Relaxed structures: NbS2F2

Hydrostatic pressure was applied to NbS2F2. The atoms and the lattice relaxed at each pressure.

NbS2F2 (P-1), relaxed in HSE06+D3(BJ) (our DFT code):
{"group": "P-1", "cell": {"a": 5.27, "b": 5.805, "c": 6.618, "alpha": 112.45, "beta": 93.26, "gamma": 116.87}, "sites": [["F", "2i", 0.0417, 0.1801, 0.6806], ["F", "2i", 0.4695, 0.0319, 0.6809], ["Nb", "2i", 0.3625, 0.2265, 0.4999], ["S", "2i", 0.1096, 0.3927, 0.3122], ["S", "2i", 0.3917, 0.2995, 0.1576]]}

NbS2F2 (P-1), relaxed in rev-vdW-DF2 (CP2K):
{"group": "P-1", "cell": {"a": 5.356, "b": 5.883, "c": 6.679, "alpha": 112.12, "beta": 93.34, "gamma": 116.94}, "sites": [["F", "2i", 0.0435, 0.1809, 0.6836], ["F", "2i", 0.4672, 0.0285, 0.6821], ["Nb", "2i", 0.3615, 0.225, 0.5], ["S", "2i", 0.1096, 0.3944, 0.3113], ["S", "2i", 0.3932, 0.3013, 0.1565]]}

NbS2F2 (P-1), at 1 GPa, relaxed in r2SCAN+D3(BJ) (our DFT code):
{"group": "P-1", "cell": {"a": 5.274, "b": 5.832, "c": 6.601, "alpha": 112.37, "beta": 93.46, "gamma": 116.73}, "sites": [["F", "2i", 0.0414, 0.1798, 0.6821], ["F", "2i", 0.4694, 0.0319, 0.6823], ["Nb", "2i", 0.3622, 0.2259, 0.5], ["S", "2i", 0.1069, 0.3921, 0.3088], ["S", "2i", 0.3906, 0.2992, 0.1547]]}

NbS2F2 (P-1), at 1 GPa, relaxed in rVV10 (our DFT code):
{"group": "P-1", "cell": {"a": 5.338, "b": 5.909, "c": 6.612, "alpha": 112.56, "beta": 93.62, "gamma": 116.68}, "sites": [["F", "2i", 0.0424, 0.183, 0.6847], ["F", "2i", 0.4697, 0.0321, 0.6854], ["Nb", "2i", 0.3619, 0.2256, 0.4999], ["S", "2i", 0.1059, 0.3909, 0.3055], ["S", "2i", 0.3906, 0.2975, 0.1505]]}

NbS2F2 (P-1), at 1 GPa, relaxed in HSE06+D3(BJ) (our DFT code):
{"group": "P-1", "cell": {"a": 5.237, "b": 5.791, "c": 6.522, "alpha": 112.57, "beta": 93.64, "gamma": 116.72}, "sites": [["F", "2i", 0.0426, 0.182, 0.6835], ["F", "2i", 0.4712, 0.0337, 0.6842], ["Nb", "2i", 0.3626, 0.2268, 0.4999], ["S", "2i", 0.1057, 0.3913, 0.3081], ["S", "2i", 0.3887, 0.2969, 0.1522]]}

NbS2F2 (P-1), at 1 GPa, relaxed in rev-vdW-DF2 (CP2K):
{"group": "P-1", "cell": {"a": 5.32, "b": 5.869, "c": 6.582, "alpha": 112.43, "beta": 93.58, "gamma": 116.77}, "sites": [["F", "2i", 0.0436, 0.1835, 0.6861], ["F", "2i", 0.4684, 0.0309, 0.6856], ["Nb", "2i", 0.3616, 0.2254, 0.4999], ["S", "2i", 0.1059, 0.3923, 0.3068], ["S", "2i", 0.391, 0.2977, 0.1506]]}

NbS2F2 (P-1), at 2 GPa, relaxed in r2SCAN+D3(BJ) (our DFT code):
{"group": "P-1", "cell": {"a": 5.243, "b": 5.82, "c": 6.517, "alpha": 112.48, "beta": 93.79, "gamma": 116.6}, "sites": [["F", "2i", 0.042, 0.1814, 0.6846], ["F", "2i", 0.4707, 0.0333, 0.6851], ["Nb", "2i", 0.3622, 0.2262, 0.5], ["S", "2i", 0.1035, 0.3908, 0.305], ["S", "2i", 0.3882, 0.297, 0.15]]}

NbS2F2 (P-1), at 2 GPa, relaxed in rVV10 (our DFT code):
{"group": "P-1", "cell": {"a": 5.306, "b": 5.895, "c": 6.535, "alpha": 112.67, "beta": 93.94, "gamma": 116.54}, "sites": [["F", "2i", 0.043, 0.1847, 0.6869], ["F", "2i", 0.471, 0.0336, 0.6881], ["Nb", "2i", 0.3619, 0.226, 0.4999], ["S", "2i", 0.1024, 0.3897, 0.3019], ["S", "2i", 0.3883, 0.2952, 0.1461]]}

NbS2F2 (P-1), at 2 GPa, relaxed in HSE06+D3(BJ) (our DFT code):
{"group": "P-1", "cell": {"a": 5.206, "b": 5.779, "c": 6.451, "alpha": 112.68, "beta": 93.95, "gamma": 116.58}, "sites": [["F", "2i", 0.0431, 0.1836, 0.6857], ["F", "2i", 0.4725, 0.0351, 0.6867], ["Nb", "2i", 0.3626, 0.2271, 0.4998], ["S", "2i", 0.1022, 0.39, 0.3048], ["S", "2i", 0.3863, 0.2947, 0.1481]]}

NbS2F2 (P-1), at 2 GPa, relaxed in rev-vdW-DF2 (CP2K):
{"group": "P-1", "cell": {"a": 5.288, "b": 5.856, "c": 6.509, "alpha": 112.61, "beta": 93.91, "gamma": 116.64}, "sites": [["F", "2i", 0.0442, 0.1858, 0.6884], ["F", "2i", 0.4711, 0.0336, 0.6887], ["Nb", "2i", 0.3616, 0.2257, 0.4999], ["S", "2i", 0.102, 0.3904, 0.3034], ["S", "2i", 0.3881, 0.2949, 0.1463]]}

NbS2F2 (P-1), at 4 GPa, relaxed in r2SCAN+D3(BJ) (our DFT code):
{"group": "P-1", "cell": {"a": 5.188, "b": 5.798, "c": 6.397, "alpha": 112.62, "beta": 94.31, "gamma": 116.37}, "sites": [["F", "2i", 0.0426, 0.184, 0.6879], ["F", "2i", 0.4728, 0.0355, 0.6893], ["Nb", "2i", 0.3623, 0.2269, 0.5], ["S", "2i", 0.0975, 0.3886, 0.2992], ["S", "2i", 0.3848, 0.2939, 0.1434]]}

NbS2F2 (P-1), at 4 GPa, relaxed in rVV10 (our DFT code):
{"group": "P-1", "cell": {"a": 5.247, "b": 5.871, "c": 6.423, "alpha": 112.8, "beta": 94.49, "gamma": 116.29}, "sites": [["F", "2i", 0.0435, 0.1873, 0.69], ["F", "2i", 0.4733, 0.0359, 0.6921], ["Nb", "2i", 0.362, 0.2266, 0.4998], ["S", "2i", 0.0963, 0.3877, 0.2962], ["S", "2i", 0.3848, 0.2922, 0.14]]}

NbS2F2 (P-1), at 4 GPa, relaxed in HSE06+D3(BJ) (our DFT code):
{"group": "P-1", "cell": {"a": 5.152, "b": 5.758, "c": 6.336, "alpha": 99.21, "beta": 109.33, "gamma": 116.37}, "sites": [["F", "2i", 0.2159, 0.6534, 0.6907], ["F", "2i", 0.3552, 0.4974, 0.3114], ["Nb", "2i", 0.1371, 0.2722, 0.4998], ["S", "2i", 0.2033, 0.9115, 0.2994], ["S", "2i", 0.2405, 0.1499, 0.858]]}

NbS2F2 (P-1), at 4 GPa, relaxed in rev-vdW-DF2 (CP2K):
{"group": "P-1", "cell": {"a": 5.229, "b": 5.833, "c": 6.396, "alpha": 112.75, "beta": 94.49, "gamma": 116.4}, "sites": [["F", "2i", 0.0443, 0.189, 0.691], ["F", "2i", 0.4746, 0.0369, 0.6934], ["Nb", "2i", 0.3618, 0.2262, 0.4998], ["S", "2i", 0.0954, 0.388, 0.2976], ["S", "2i", 0.3843, 0.2918, 0.1399]]}
